Relaxed structures: amorphous SiO2/HfO2 with an oxide layer of 75% Cs and 25% Mo

Each slab has the added oxide between SiO2 below and HfO2 above. Learned potentials melted, quenched and relaxed it. DFT then relaxed only its middle, for up to 12 steps.

A slab (Cs6Hf24Mo2O105Si24), relaxed in r2SCAN:
161
Lattice="10.5 0 0 0 10.5 0 0 0 31" pbc="T T F"
O 8.869 8.301 5.483
O 10.175 5.834 5.604
O 0.759 0.532 5.741
O 6.502 7.397 5.73
O 6.655 10.052 5.733
O 0.396 3.266 5.786
O 6.299 2.237 5.87
O 8.28 4 5.885
O 0.887 8.255 6.045
Si 7.415 8.677 6.128
Si 10.03 7.358 6.171
Si 9.808 4.388 6.279
O 5.803 4.938 6.282
Si 6.811 3.659 6.476
Si 0.844 1.93 6.591
Si 6.358 0.833 6.714
Si 0.954 9.727 6.726
Si 6.037 6.415 6.926
O 2.39 1.992 7.154
O 4.859 0.7 7.43
O 2.43 9.941 7.394
O 7.738 0.859 7.613
O 4.779 7.23 7.567
O 9.678 7.114 7.734
O 10.159 9.803 7.748
O 10.222 1.77 7.791
O 7.6 8.695 7.77
Si 3.263 0.778 7.865
O 9.866 4.404 7.894
O 6.827 3.411 8.073
O 7.197 6.24 8.084
Si 9.21 0.554 8.26
Si 8.287 7.394 8.502
O 2.878 5.903 8.635
O 4.265 3.652 8.892
Si 3.914 7.117 8.91
Si 5.82 3.376 9.323
O 1.503 3.834 9.328
Si 10.387 4.14 9.412
Si 2.963 4.488 9.427
O 3.141 0.876 9.463
O 2.907 8.274 9.479
O 9.336 0.434 9.868
O 8.566 7.743 10.034
O 5.887 1.956 10.1
O 9.73 2.887 10.187
O 4.87 6.786 10.177
O 6.316 4.506 10.357
O 9.927 5.329 10.415
Si 10.047 1.494 10.911
O 0.595 8.32 10.939
Si 2.71 0.776 11.01
O 3.306 4.793 11.007
Si 2.218 8.349 10.966
O 1.178 1.341 11.181
Si 9.498 8.105 11.327
Si 4.119 6.131 11.467
O 2.659 9.768 11.592
Si 5.601 1.683 11.684
O 3.964 1.443 11.848
O 2.968 7.211 11.919
Si 6.417 4.525 11.969
O 6.606 0.505 12.139
Si 9.537 5.265 12.055
O 8.76 9.324 12.078
O 9.218 1.339 12.287
O 7.914 4.887 12.377
O 9.471 6.882 12.375
O 5.926 3.065 12.51
O 5.301 5.662 12.487
Si 8.125 0.185 12.789
O 10.478 4.395 12.931
Cs 2.712 3.748 13.933
O 8.055 0.059 14.342
Cs 7.061 7.624 14.367
Cs 0.331 10.439 15.178
Cs 9.22 3.676 15.597
O 4.93 5.609 15.656
O 9.632 6.796 15.726
O 5.062 2.889 16.23
O 1.449 2.603 16.267
Mo 5.075 4.448 16.946
Cs 2.908 7.62 17.14
O 7.66 8.035 17.237
Mo 9.295 7.424 17.331
O 0.039 8.693 17.63
O 6.704 4.7 17.743
Cs 6.773 0.348 17.82
O 3.555 4.673 17.922
O 3.199 0.553 18.013
O 0.023 0.874 18.024
Hf 1.71 1.912 17.991
O 9.505 5.972 18.46
O 4.923 8.949 19.512
O 1.501 3.391 19.565
O 5.142 6.159 19.646
O 1.756 8.807 19.642
O 8.79 9.061 19.633
Hf 0.02 10.068 19.557
O 1.732 6.03 19.733
O 5.179 3.595 19.802
O 8.669 3.84 19.818
Hf 6.831 4.915 19.819
Hf 3.363 10.19 19.866
Hf 3.492 5.042 20.042
Hf 10.483 5.012 19.985
O 1.631 0.782 20.07
O 7.293 6.651 20.699
O 10.018 1.305 20.883
O 6.939 1.504 20.911
O 3.725 1.344 21.009
Hf 5.263 7.773 21.026
O 10.244 6.613 21.156
Hf 1.587 2.299 21.327
Hf 1.676 7.616 21.274
Hf 8.633 8.049 21.281
Hf 5.29 2.435 21.43
Hf 8.591 2.507 21.367
O 3.486 6.652 21.381
O 0.008 3.779 21.696
O 3.264 3.798 21.665
O 6.868 3.987 21.713
O 6.855 8.959 21.741
O 0.006 9.121 21.652
O 3.371 9.119 21.683
O 5.151 0.447 23.284
O 1.647 0.452 23.285
O 8.655 0.451 23.289
O 1.651 5.703 23.297
O 5.153 5.698 23.294
O 8.658 5.7 23.293
O 1.654 3.175 23.493
O 5.15 3.171 23.483
O 8.655 3.174 23.488
O 1.655 8.422 23.485
O 5.156 8.42 23.479
O 8.659 8.423 23.482
Hf 3.403 4.289 23.78
Hf 6.903 4.288 23.774
Hf 10.405 4.292 23.781
Hf 3.405 9.537 23.765
Hf 6.907 9.538 23.768
Hf 10.406 9.542 23.771
Hf 1.652 1.7 24.875
Hf 5.151 1.7 24.87
Hf 8.653 1.702 24.875
Hf 1.655 6.956 24.88
Hf 5.156 6.954 24.875
Hf 8.657 6.954 24.875
O 3.401 0.407 25.236
O 6.902 0.407 25.241
O 10.403 0.409 25.245
O 6.908 5.658 25.245
O 3.404 2.849 25.308
O 6.899 2.849 25.298
O 10.402 2.851 25.307
O 3.405 5.661 25.251
O 10.404 5.662 25.255
O 3.408 8.103 25.298
O 6.906 8.101 25.296
O 10.406 8.105 25.303

A slab (Cs6Hf24Mo2O105Si24), relaxed in r2SCAN:
161
Lattice="10.5 0 0 0 10.5 0 0 0 31" pbc="T T F"
O 4.819 0.511 5.486
O 2.461 5.691 5.65
O 5.513 8.206 5.638
O 10.147 10.12 5.726
O 2.208 0.648 5.814
O 3.628 3.132 5.84
O 5.112 5.533 5.827
O 7.657 6.452 5.791
O 1.726 8.403 5.753
O 7.354 10.024 5.754
O 10.402 6.494 6.02
Si 5.764 9.775 6.081
Si 3.611 1.467 6.163
Si 6.106 6.777 6.23
Si 1.202 9.896 6.233
Si 3.704 4.766 6.253
Si 1.471 6.856 6.287
Si 8.765 9.824 6.571
Si 8.962 6.721 6.762
O 8.879 8.307 7.167
O 5.441 9.821 7.688
O 8.666 0.412 7.76
O 3.866 1.414 7.763
O 6.324 6.992 7.835
O 1.096 9.805 7.837
O 8.414 3.063 7.908
O 3.632 4.993 7.873
O 1.766 6.825 7.897
O 8.94 5.704 8.041
Si 5.03 0.634 8.58
O 6.371 1.542 8.63
Si 7.987 1.631 8.557
Si 3.048 6.274 8.718
Si 8.961 4.293 8.838
O 4.09 7.516 8.916
O 0.04 3.918 9.199
Si 5.642 7.191 9.273
O 0.925 1.281 9.411
Si 0.826 10.165 9.36
O 5.7 5.706 9.868
O 4.397 0.254 10.009
Si 0.921 2.781 10.03
O 8.536 1.704 10.096
O 7.915 4.417 10.102
O 9.912 9.755 10.056
O 2.524 3.043 10.206
O 2.624 5.766 10.169
O 1.86 9.211 10.193
O 6.271 8.237 10.336
Si 6.44 4.634 10.806
O 5.244 3.478 10.888
Si 3.693 3.174 11.335
O 0.135 2.751 11.45
Si 4.302 0.181 11.632
Si 9.073 2.13 11.607
Si 3.012 5.979 11.718
Si 9.607 9.757 11.654
Si 1.893 8.771 11.758
Si 6.643 8.777 11.844
O 8.257 8.923 11.873
O 3.853 1.709 12.104
O 4.407 6.632 12.09
O 1.964 7.175 12.143
O 5.787 10.161 12.075
O 9.406 0.695 12.323
O 3.078 4.416 12.261
O 6.622 5.288 12.275
O 3.176 9.657 12.263
O 0.437 9.145 12.401
O 8.214 3.056 12.507
Cs 9.623 5.689 13.104
Si 5.624 6.306 13.139
O 6.406 7.75 13.066
Cs 6.116 2.576 14.296
Cs 1.13 2.554 14.48
O 5.304 5.742 14.546
O 5.074 10.201 14.888
O 3.615 3.653 14.987
O 2.664 6.402 15.413
O 7.705 9.961 15.752
O 10.065 4.803 15.913
Cs 2.493 9.235 16.012
Mo 3.56 5.03 16.067
Cs 7.722 6.727 16.172
Mo 6.058 10.015 16.299
Cs 8.771 2.085 16.864
O 0.28 7.781 16.966
O 5.568 8.43 17.079
O 5.82 1.089 17.152
O 2.259 4.513 17.166
O 4.996 5.166 17.231
Hf 0.526 5.841 17.23
O 9.609 6.324 18.707
O 1.785 6.676 18.772
O 9.647 9.904 18.842
O 1.468 2.51 18.861
O 4.385 2.834 18.919
O 6.972 2.942 18.908
O 1.7 9.815 18.918
O 6.938 9.905 18.922
O 6.682 6.39 19.017
Hf 0.233 8.146 19.049
O 4.429 9.923 19.006
Hf 5.609 4.509 19.095
Hf 5.682 8.255 19.224
Hf 5.485 1.157 19.309
Hf 0.502 0.911 19.391
O 4 4.879 20.195
Hf 2.819 2.957 20.319
O 4.04 7.863 20.343
O 9.278 1.341 20.364
Hf 8.284 6.261 20.38
Hf 8.224 9.888 20.438
O 9.241 4.521 20.518
Hf 2.62 6.311 20.511
O 9.266 8.071 20.549
Hf 3.009 9.764 20.478
Hf 8.101 2.978 20.603
O 3.943 1.157 20.688
O 6.758 1.106 20.944
O 6.69 4.597 20.939
O 1.487 8.143 20.928
O 6.776 8.268 20.933
O 1.508 0.973 21.016
O 1.617 4.567 20.977
O 2.686 2.859 22.599
O 7.939 2.859 22.617
O 2.682 6.357 22.599
O 7.934 6.363 22.616
O 2.688 9.872 22.6
O 7.943 9.869 22.617
O 0.157 2.859 22.804
O 5.413 2.861 22.809
O 0.154 6.358 22.8
O 5.409 6.363 22.803
O 0.16 9.861 22.805
O 5.414 9.864 22.808
Hf 1.274 1.111 23.086
Hf 6.528 1.112 23.103
Hf 1.27 4.609 23.083
Hf 6.524 4.612 23.099
Hf 1.269 8.11 23.082
Hf 6.524 8.112 23.1
Hf 3.934 2.86 24.19
Hf 9.191 2.857 24.2
Hf 3.932 6.361 24.188
Hf 9.188 6.357 24.199
Hf 3.936 9.864 24.188
Hf 9.193 9.859 24.2
O 2.643 1.116 24.561
O 5.083 1.111 24.622
O 7.897 1.111 24.579
O 10.34 1.108 24.62
O 2.639 4.612 24.556
O 5.079 4.614 24.617
O 7.893 4.61 24.573
O 10.336 4.608 24.618
O 2.64 8.113 24.551
O 5.079 8.111 24.619
O 7.894 8.112 24.573
O 10.336 8.105 24.615

A slab (Cs6Hf24Mo2O105Si24), relaxed in r2SCAN:
161
Lattice="10.5 0 0 0 10.5 0 0 0 30" pbc="T T F"
O 3.666 2.724 5.136
O 3.032 5.545 5.059
O 1.016 7.548 5.094
O 10.329 9.98 5.285
O 8.821 7.913 5.361
O 4.324 0.111 5.521
O 6.169 8.656 5.484
O 1.853 0.997 5.667
O 6.963 6.157 5.724
Si 2.386 6.914 5.741
O 3.54 8.05 5.722
O 9.912 2.078 5.781
Si 3.625 4.202 5.826
Si 10.304 8.427 5.763
Si 3.38 1.358 5.988
Si 7.364 7.682 6.028
Si 0.332 0.782 6.103
Si 4.714 9.126 6.065
O 7.902 3.769 6.213
O 5.187 4.408 6.193
O 10.488 4.592 6.505
Si 9.413 3.357 6.648
Si 6.7 4.818 6.57
O 2.556 3.998 7.049
O 1.871 6.428 7.225
O 10.494 8.426 7.393
Si 1.29 4.928 7.461
O 3.558 1.579 7.595
O 7.48 7.823 7.627
O 0.295 0.471 7.706
O 4.841 9.188 7.667
O 9.469 2.91 8.209
O 6.757 5.049 8.181
Si 10.331 9.633 8.482
O 4.723 3.605 8.809
O 8.78 9.801 8.868
Si 4.206 2.028 8.996
O 0.838 4.622 8.982
Si 7.835 8.505 9.011
O 5.338 0.857 9.215
Si 5.129 9.747 9.178
Si 10.352 3.407 9.466
Si 6.02 4.406 9.463
O 6.473 9.019 9.684
O 0.76 9.254 9.728
O 8.674 7.422 9.899
O 0.715 2.179 9.996
O 6.816 3.253 10.235
O 3.213 1.81 10.257
O 4.039 9.336 10.337
O 5.822 5.659 10.53
O 9.35 3.911 10.607
Si 1.808 1.844 11.132
Si 8.129 2.953 11.178
Si 0.851 9.327 11.329
O 8.48 1.46 11.421
Si 8.754 7.501 11.509
O 1.275 0.344 11.737
O 2.1 8.389 11.85
Si 3.711 8.711 11.8
Si 5.98 6.622 11.85
O 7.16 7.795 11.867
O 9.937 8.613 11.913
O 4.527 7.317 12.036
O 1.976 2.875 12.305
O 8.978 6.114 12.287
O 7.777 3.686 12.61
O 4.148 9.668 13.05
Cs 4.569 2.678 13.166
O 6.423 5.754 13.167
Si 8.002 5.156 13.293
Cs 7.303 10.345 13.264
Cs 1.064 5.817 13.803
Cs 10.124 2.279 13.901
O 8.714 5.058 14.695
Si 3.996 9.643 14.732
O 2.741 8.755 15.247
O 3.505 0.602 15.262
O 5.409 9.204 15.409
O 1.286 3.929 16.032
O 7.836 0.348 16.122
O 0.352 9.033 16.428
Hf 1.978 10.308 16.517
O 0.415 1.299 16.59
O 8.218 8.18 16.877
Cs 7.166 5.301 17.027
Hf 6.687 9.317 17.021
O 10.274 6.373 17.089
Cs 3.076 6.631 17.177
Mo 1.205 2.921 17.412
O 2.718 1.886 17.515
Hf 8.911 1.045 17.573
Mo 10.049 7.958 17.671
O 7.684 2.551 18.24
O 2.6 9.706 18.195
O 10.102 2.81 18.349
O 5.514 8.218 18.373
O 7.197 10.48 18.631
O 9.829 10.181 18.684
O 1.899 3.982 18.806
O 0.938 7.981 18.85
O 5.085 3.308 19.044
O 8.827 7.85 19.334
O 8.626 4.992 19.522
Hf 6.443 1.736 19.588
Hf 3.292 2.068 19.551
O 4.714 0.799 19.811
O 1.79 0.985 20.106
Hf 9.024 3.187 20.083
Hf 1.775 9.511 20.104
O 3.718 6.044 20.2
Hf 5.257 7.911 20.256
Hf 8.725 9.785 20.37
O 8.338 1.267 20.456
Hf 5.192 4.658 20.541
O 6.444 6.232 20.459
Hf 1.716 5.074 20.63
Hf 8.719 6.476 20.716
O 0.209 6.256 20.833
O 3.472 8.71 20.916
O 6.923 3.349 20.954
O 3.398 3.532 21.042
O 0.227 3.566 21.007
O 7.023 8.737 21.021
O 10.482 9.088 21.075
O 1.759 4.835 22.666
O 5.269 4.835 22.662
O 8.765 4.834 22.666
O 1.763 10.088 22.666
O 5.27 10.09 22.661
O 8.773 10.084 22.67
O 5.271 7.565 22.846
O 1.763 2.311 22.855
O 5.266 2.313 22.855
O 8.764 2.306 22.855
O 1.768 7.563 22.858
O 8.774 7.56 22.858
Hf 0.013 3.43 23.148
Hf 3.514 3.431 23.148
Hf 7.018 3.431 23.149
Hf 3.521 8.682 23.144
Hf 7.024 8.682 23.144
Hf 0.02 8.683 23.155
Hf 1.766 0.846 24.247
Hf 5.268 0.848 24.244
Hf 1.764 6.097 24.247
Hf 5.267 6.1 24.239
Hf 8.767 6.095 24.248
Hf 8.766 0.846 24.251
O 0.015 4.806 24.618
O 3.515 4.81 24.612
O 7.018 4.809 24.618
O 0.021 10.057 24.627
O 3.522 10.058 24.612
O 7.018 10.059 24.614
O 0.014 1.998 24.675
O 3.515 1.999 24.675
O 7.015 2 24.679
O 0.017 7.248 24.683
O 3.521 7.249 24.669
O 7.015 7.25 24.67

A slab (Cs6Hf24Mo2O105Si24), relaxed in r2SCAN:
161
Lattice="10.5 0 0 0 10.5 0 0 0 31" pbc="T T F"
O 9.397 2.346 5.439
O 8.346 4.826 5.446
O 0.727 4.237 5.473
Si 9.644 3.925 5.841
O 1.41 1.772 5.909
O 10.32 10.194 5.93
O 3.377 3.662 6.116
O 6.551 6.678 6.053
Si 10.37 1.303 6.225
Si 1.814 3.294 6.319
O 2.364 9.515 6.434
Si 7.235 5.285 6.563
O 6.019 4.172 6.708
O 4.699 8.564 6.658
Si 0.819 9.331 6.885
O 4.219 6.012 6.978
Si 5.361 7.169 7.045
Si 4.443 4.417 7.1
O 0.429 7.787 7.213
O 9.6 4.135 7.428
Si 3.451 9.07 7.562
O 9.992 1.498 7.807
O 1.483 3.366 7.917
O 7.773 5.666 8.072
O 2.749 7.837 8.4
O 0.869 9.965 8.385
Si 0.24 4.218 8.546
O 4.112 3.984 8.625
Si 1.226 7.245 8.562
O 5.928 7.349 8.572
O 4.053 10.207 8.565
O 0.948 5.666 8.658
Si 10.428 0.563 9.06
Si 7.178 6.593 9.259
O 9.039 10.441 9.6
O 6.412 0.484 9.741
Si 4.797 0.296 9.855
O 9.894 3.767 9.851
O 8.237 7.658 9.922
O 0.802 7.745 10.04
O 4.176 1.759 10.118
Si 3.746 3.324 10.057
O 0.751 1.215 10.271
Si 7.819 0.439 10.533
O 2.166 3.378 10.5
O 6.676 5.668 10.476
O 4.501 9.686 10.988
O 8.222 1.934 11.08
Si 9.201 3.259 11.239
O 4.524 4.159 11.174
Si 1.316 2.286 11.366
Si 8.408 8.216 11.453
Si 0.951 8.107 11.6
O 7.695 9.701 11.634
O 1.96 9.379 11.839
O 8.419 4.462 11.96
Si 7.205 5.536 12.005
O 9.91 8.459 11.996
O 10.494 2.861 12.127
Si 3.543 9.427 12.262
O 7.701 7.069 12.404
O 2.216 1.683 12.525
O 1.502 6.933 12.557
Si 4.584 4.323 12.791
O 3.885 7.974 12.916
O 6.061 5.011 13.006
O 3.436 5.362 13.243
O 4.011 0.095 13.284
O 4.45 2.815 13.384
Si 2.823 6.835 13.544
Si 3.377 1.586 13.691
Cs 6.327 8.991 14.468
O 2.559 7.187 15.066
O 2.893 1.499 15.16
O 8.908 4.557 15.251
Cs 0.22 0.579 15.437
O 4.649 4.712 15.541
O 6.735 6.541 15.968
O 0.305 6.447 16.218
O 0.538 3.412 16.466
Mo 10.044 4.824 16.507
Cs 7.158 2.498 16.633
Mo 5.326 5.814 16.666
O 4.219 7.165 17.082
Hf 2.098 7.267 17.134
O 1.316 9.099 17.443
O 8.551 0.109 17.549
Cs 3.157 2.838 17.49
Cs 8.753 7.934 17.463
O 8.996 4.836 18.039
O 5.663 4.765 18.117
O 1.813 5.484 18.066
Cs 5.353 9.808 18.325
O 2.756 8.023 19.16
Hf 8.78 0.266 19.43
O 7.187 1.543 19.428
Hf 1.624 9.768 19.37
O 0.16 1.191 19.491
O 3.129 0.629 19.557
O 6.98 6.546 19.703
O 10.458 6.54 19.732
Hf 1.577 5.137 19.994
Hf 8.746 5.382 20.024
O 10.226 9.216 19.953
O 3.569 5.71 20.102
Hf 5.474 5.061 20.169
O 7.693 9.298 20.331
O 4.943 3.182 20.544
O 2.084 3.258 20.541
O 10.202 4.119 20.618
O 7.318 4.157 20.796
O 5.036 8.687 20.913
Hf 3.477 1.813 21.117
Hf 3.448 7.569 21.107
Hf 0.198 2.247 21.17
Hf 6.813 2.226 21.19
Hf 0.1 7.79 21.305
Hf 6.81 7.87 21.269
O 1.858 8.877 21.303
O 8.786 1.399 21.593
O 1.63 6.339 21.718
O 8.747 6.687 21.705
O 5.265 1.019 21.781
O 1.701 1.071 21.828
O 5.325 6.293 21.798
O 3.487 2.344 23.386
O 6.987 2.345 23.387
O 10.481 2.348 23.388
O 3.486 7.595 23.398
O 6.987 7.597 23.399
O 10.479 7.599 23.4
O 3.489 5.07 23.589
O 6.99 5.071 23.591
O 10.489 5.072 23.593
O 3.488 10.317 23.583
O 6.989 10.317 23.586
O 10.488 10.319 23.586
Hf 1.738 0.933 23.869
Hf 5.24 0.932 23.869
Hf 8.738 0.935 23.872
Hf 1.738 6.185 23.883
Hf 5.24 6.184 23.883
Hf 8.738 6.188 23.886
Hf 3.489 3.595 24.972
Hf 6.989 3.595 24.974
Hf 10.489 3.596 24.975
Hf 6.988 8.85 24.981
Hf 3.488 8.851 24.978
Hf 10.487 8.852 24.982
O 1.737 2.302 25.34
O 5.238 2.301 25.341
O 8.737 2.303 25.346
O 1.742 4.743 25.406
O 5.239 4.742 25.405
O 8.74 4.744 25.407
O 1.735 7.556 25.353
O 5.237 7.555 25.355
O 8.735 7.556 25.361
O 1.739 9.998 25.4
O 5.237 9.997 25.401
O 8.738 9.999 25.403

A slab (Cs6Hf24Mo2O105Si24), relaxed in r2SCAN:
161
Lattice="10.5 0 0 0 10.5 0 0 0 31" pbc="T T F"
O 6.332 1.3 5.35
O 9.19 0.723 5.37
O 3.861 0.31 5.513
O 1.359 10.039 5.596
O 3.289 8.157 5.777
O 3.444 5.372 5.929
Si 7.74 1.018 6.124
Si 10.483 0.13 6.241
Si 4.929 1.329 6.203
Si 2.856 9.693 6.159
O 4.402 2.863 6.283
Si 3.821 6.833 6.556
O 5.456 6.79 6.573
O 7.414 4.981 6.843
O 1.947 3.514 6.929
Si 3.469 4.04 6.879
O 8.003 7.577 6.939
O 7.447 10.14 6.906
O 0.426 1.409 7.112
O 7.867 2.301 7.111
O 9.841 3.925 7.077
O 9.927 9.384 7.115
Si 6.879 6.454 7.267
Si 0.567 2.962 7.503
Si 8.284 3.799 7.538
Si 8.409 9.022 7.544
O 5.157 0.792 7.737
O 3.045 9.826 7.789
O 3.082 6.84 8.034
O 3.98 4.497 8.384
O 5.314 8.679 8.557
Si 4.472 10.071 8.563
O 6.716 6.516 8.887
O 0.556 2.949 9.121
O 8.104 3.951 9.13
O 8.279 9.181 9.136
Si 3.445 5.805 9.245
Si 5.746 7.557 9.661
O 6.718 0.593 10.111
O 4.086 10.3 10.097
O 2.23 5.468 10.239
O 4.536 6.607 10.184
O 5.897 3.365 10.256
O 2.775 2.021 10.376
Si 7.487 9.686 10.448
Si 1.19 2.404 10.487
Si 7.424 3.962 10.583
O 6.448 8.443 10.832
Si 6.273 1.914 10.963
O 0.448 1.091 11.105
Si 3.607 0.882 11.18
O 7.783 5.321 11.36
O 10.41 5.836 11.429
O 7.666 2.602 11.572
O 1.04 3.543 11.598
Si 1.335 5.124 11.562
O 8.416 10.004 11.699
O 4.989 1.445 11.85
O 2.624 0.113 12.233
Si 9.04 5.943 12.32
O 8.864 7.567 12.363
Si 1.014 0.432 12.483
Si 9.059 9.085 12.918
O 0.179 9.598 12.857
O 2.075 5.502 12.953
O 3.297 3.173 13.596
O 1.023 1.518 13.691
O 8.941 5.265 13.73
Cs 6.192 6.988 13.861
Si 2.743 4.628 14.202
O 8.355 9.365 14.277
Cs 8.541 1.761 14.396
Si 2.255 2.265 14.56
Cs 2.4 8.669 14.781
O 3.633 5.616 15.049
O 1.619 3.74 15.134
O 2.921 1.222 15.511
Cs 9.683 4.931 16.393
O 0.345 9.093 16.818
O 0.239 1.551 17.671
Cs 3.082 5.682 17.932
Cs 3.693 1.077 18.128
O 0.328 6.819 18.284
Mo 0.282 8.545 18.432
O 1.913 9.057 19.14
O 9.18 9.084 19.145
Mo 0.242 2.159 19.264
O 1.719 3.225 19.318
O 9.276 3.212 19.329
O 0.353 0.651 20.355
O 3.78 5.159 20.968
O 7.181 5.158 20.994
O 0.274 5.282 20.978
O 3.829 7.907 21.037
O 7.133 7.902 21.04
O 3.86 10.411 20.957
O 7.112 10.402 20.968
O 3.834 2.679 21.07
O 7.152 2.69 21.098
O 0.252 8.222 21.119
Hf 2.175 9.135 21.206
Hf 8.779 9.12 21.161
Hf 8.922 4 21.349
O 0.232 2.879 21.37
Hf 2.023 4.01 21.383
Hf 5.494 3.967 21.49
Hf 5.491 9.233 21.494
O 9.099 0.165 22.49
Hf 3.744 1.306 22.529
Hf 7.25 1.299 22.523
Hf 0.242 6.625 22.491
O 1.912 0.161 22.559
Hf 0.249 1.323 22.583
Hf 3.741 6.536 22.559
Hf 7.242 6.534 22.557
O 2.001 5.443 22.819
O 8.996 5.444 22.785
O 5.488 0.162 22.901
O 5.481 5.399 22.893
O 2.059 7.943 22.949
O 8.927 7.943 22.938
O 2.083 2.683 23.011
O 5.485 2.671 23.048
O 8.901 2.678 23.012
O 5.486 7.927 23.047
O 0.243 1.527 24.677
O 3.74 1.528 24.679
O 7.242 1.527 24.678
O 0.243 6.778 24.682
O 3.74 6.777 24.683
O 7.239 6.779 24.682
O 0.24 4.049 24.87
O 3.741 4.05 24.875
O 7.242 4.05 24.873
O 0.241 9.299 24.873
O 3.744 9.302 24.872
O 7.24 9.299 24.876
Hf 1.99 2.931 25.163
Hf 5.491 2.932 25.163
Hf 8.991 2.931 25.163
Hf 1.992 8.182 25.166
Hf 5.49 8.18 25.169
Hf 8.991 8.181 25.167
Hf 0.242 0.266 26.259
Hf 3.743 0.266 26.26
Hf 7.242 0.265 26.261
Hf 0.241 5.515 26.261
Hf 3.74 5.515 26.264
Hf 7.241 5.515 26.262
O 5.492 1.55 26.63
O 1.99 1.555 26.635
O 8.991 1.551 26.631
O 1.991 6.806 26.638
O 5.488 6.801 26.638
O 8.991 6.802 26.636
O 1.988 4.364 26.689
O 5.492 4.36 26.692
O 8.992 4.362 26.69
O 1.992 9.616 26.689
O 5.49 9.609 26.697
O 8.992 9.612 26.693

A slab (Cs6Hf24Mo2O105Si24), relaxed in r2SCAN:
161
Lattice="10.5 0 0 0 10.5 0 0 0 31" pbc="T T F"
O 3.067 4.83 5.47
O 4.667 7.1 5.538
O 5.625 4.54 5.59
O 2.52 8.545 5.665
O 5.421 1.825 5.851
O 1.335 2.779 5.879
O 0.708 10.421 5.922
Si 4.436 5.567 5.984
O 0.04 7.7 6
O 4.965 9.688 5.982
O 9.241 5.176 6.11
O 7.597 3.036 6.349
Si 4.02 8.399 6.274
O 3.071 0.876 6.371
Si 1.106 8.886 6.382
Si 1.522 1.25 6.485
Si 5.995 3.208 6.455
Si 2.011 4.146 6.512
Si 4.64 0.647 6.616
Si 10.241 6.297 6.778
O 1.077 5.396 6.966
Si 8.636 4.002 7.08
O 4.352 5.691 7.605
O 9.753 3.099 7.821
O 2.792 3.655 7.865
O 3.855 8.33 7.904
O 1.115 1.322 8.03
O 5.402 3.393 7.979
O 1.316 8.785 8.009
O 5.012 0.699 8.2
O 7.817 4.798 8.236
O 9.558 6.74 8.197
Si 4.153 4.334 8.464
Si 10.461 2.067 8.838
Si 2.661 8.774 8.926
Si 8.626 5.834 9.165
O 9.544 0.901 9.51
O 3.027 10.193 9.587
Si 4.413 0.525 9.687
O 4.144 4.782 10.02
O 0.729 2.826 10.052
O 9.561 4.903 10.101
O 7.715 6.738 10.13
O 2.265 7.746 10.106
O 4.042 1.965 10.358
O 5.373 10.269 10.76
Si 9.751 0.118 10.937
O 0.303 9.367 10.877
Si 1.159 8.038 11.268
O 8.338 10.064 11.407
O 0.288 6.692 11.53
Si 4.52 5.138 11.574
Si 9.954 5.317 11.603
Si 0.697 2.631 11.652
Si 7.362 6.516 11.715
O 6.057 5.582 11.76
Si 3.745 2.269 11.931
O 10.3 1.305 11.958
O 2.165 2.338 12.247
O 3.607 6.28 12.24
O 4.392 3.692 12.349
O 0.17 4.039 12.295
O 8.576 5.638 12.406
O 7.247 7.92 12.431
Si 5.173 10.158 12.388
O 1.933 8.288 12.647
O 4.327 1.024 12.808
O 4.409 8.812 12.784
Si 7.917 9.367 12.851
Si 3.349 7.615 13.213
O 6.558 10.264 13.215
O 9.091 9.388 13.876
Cs 7.637 2.656 14.346
Cs 1.363 0.069 14.507
O 3.2 7.341 14.736
Cs 10.421 6.772 14.972
O 10.402 2.354 15.081
O 6.936 7.634 15.5
O 6.863 4.903 15.958
Cs 3.521 4.664 16.432
Cs 4.52 9.387 16.527
O 0.374 4.52 16.651
Mo 0.054 2.823 16.78
Mo 6.945 6.443 16.767
Cs 8.702 9.756 16.835
O 1.57 1.893 17.22
O 8.889 2.201 17.287
O 5.264 6.794 17.417
O 8.651 6.782 17.372
O 0.043 3.07 19.032
O 3.564 0.534 19.131
O 6.952 0.538 19.115
O 3.58 3.027 19.092
O 6.977 5.767 19.108
O 0.053 8.302 19.074
O 3.421 8.28 19.104
O 6.981 8.268 19.08
O 10.455 0.572 19.168
O 6.9 3.022 19.159
O 3.397 5.796 19.219
O 0.06 5.829 19.27
Hf 1.791 1.82 19.399
Hf 8.699 1.888 19.423
Hf 5.193 7.08 19.494
Hf 8.798 7.057 19.464
Hf 5.248 1.865 19.619
Hf 1.726 7.108 19.633
Hf 7.001 9.666 20.635
Hf 10.479 9.711 20.647
Hf 0.015 4.411 20.669
Hf 3.485 4.407 20.682
Hf 6.985 4.438 20.66
Hf 3.48 9.684 20.66
O 1.756 3.273 20.857
O 8.759 3.312 20.851
O 5.224 8.573 20.89
O 8.757 8.562 20.866
O 5.229 3.291 21.032
O 1.729 8.549 21.013
O 1.765 0.572 21.068
O 8.707 0.584 21.091
O 5.247 5.809 21.104
O 8.707 5.811 21.11
O 5.243 0.567 21.154
O 1.751 5.799 21.191
O 3.487 4.663 22.805
O 6.987 4.664 22.804
O 10.49 4.665 22.804
O 3.487 9.913 22.803
O 6.989 9.914 22.801
O 10.489 9.915 22.802
O 3.489 1.941 22.998
O 6.988 1.94 22.996
O 10.49 1.942 22.997
O 3.489 7.189 23
O 6.99 7.19 22.996
O 10.49 7.191 22.998
Hf 1.738 0.828 23.287
Hf 5.238 0.828 23.286
Hf 8.739 0.828 23.285
Hf 1.738 6.077 23.289
Hf 5.239 6.077 23.289
Hf 8.739 6.077 23.288
Hf 3.489 3.412 24.388
Hf 6.989 3.413 24.387
Hf 10.49 3.413 24.387
Hf 3.49 8.663 24.388
Hf 6.99 8.663 24.384
Hf 10.489 8.664 24.387
O 1.74 2.266 24.811
O 5.239 2.267 24.811
O 8.738 2.266 24.81
O 1.736 4.708 24.764
O 5.239 4.709 24.763
O 8.739 4.706 24.76
O 1.739 7.516 24.813
O 5.24 7.518 24.811
O 8.739 7.516 24.812
O 1.737 9.958 24.761
O 5.24 9.958 24.76
O 8.737 9.957 24.758
